Relaxed point defects in Cd2TeSe (P-4m2)

Each is one defect in a periodic cell, named by the atoms that it adds and removes. Nearby atoms may have rearranged, and its site needn't be the most stable one. Unless it was free, the lattice is the bulk crystal's, which may come from another functional.

One interstitial I atom (Cd32ISe16Te16, net moment 1 μB), relaxed in r2SCAN+rVV10 with the lattice free:
65
Lattice="-8.9563 -9.0521 -0.0901 -8.9378 9.0329 0.0959 0.0322 26.9972 -12.3514" pbc="T T T"
Te -8.915 22.452 -12.369
Te -4.468 22.458 -12.288
Te -8.887 26.935 -12.303
Te -4.507 26.988 -12.276
Cd -9.114 20.043 -10.94
Cd -8.894 15.636 -10.785
Cd -4.202 20.087 -10.826
Cd -13.46 20.205 -10.716
Cd -13.366 24.69 -10.691
Cd -8.933 29.214 -10.661
Cd -8.9 24.67 -10.609
Cd -4.408 24.729 -10.606
Se -6.503 19.011 -10.162
Se -6.667 15.469 -9.333
Se -11.116 15.73 -9.269
Se -11.239 20.202 -9.27
Se -15.679 20.259 -9.266
Se -2.149 20.223 -9.178
Se -11.141 24.732 -9.162
Se -6.66 25.056 -9.162
I -7.671 21.208 -8.53
Cd -11.154 13.465 -7.865
Cd -6.634 17.716 -7.874
Cd -6.685 13.338 -7.791
Cd -2.178 17.928 -7.761
Cd -11.14 17.979 -7.788
Cd -11.061 22.438 -7.766
Cd -15.615 18.163 -7.7
Cd -15.715 14.427 -7.173
Te -13.418 8.996 -6.218
Te -4.415 13.474 -6.168
Te -8.85 18.087 -6.152
Te -8.927 9.033 -6.108
Te -4.418 9.013 -6.143
Te -8.933 13.51 -6.137
Te -13.335 13.579 -6.06
Te -9.136 4.758 -5.889
Cd -8.89 2.266 -4.629
Cd -13.449 6.698 -4.609
Cd -13.466 11.241 -4.503
Cd -8.866 15.808 -4.523
Cd -4.405 6.779 -4.439
Cd -8.936 11.29 -4.429
Cd -4.438 11.264 -4.442
Cd -9.033 6.974 -4.189
Se -11.131 2.236 -3.118
Se -6.711 2.21 -3.088
Se -15.64 6.718 -3.07
Se -2.12 6.723 -3.104
Se -11.355 6.758 -2.964
Se -6.663 6.779 -2.997
Se -11.217 11.289 -3.035
Se -6.681 11.277 -2.978
Cd -11.018 -0.077 -1.804
Cd -6.717 -0.081 -1.688
Cd -15.64 4.468 -1.609
Cd -11.233 4.452 -1.597
Cd -6.703 4.473 -1.631
Cd -2.209 4.488 -1.643
Cd -11.35 9.043 -1.617
Cd -6.641 9.03 -1.504
Te -13.23 -0.133 -0.123
Te -9.047 8.883 -0.057
Te -8.96 4.48 0.042
Te -4.451 4.498 0.041
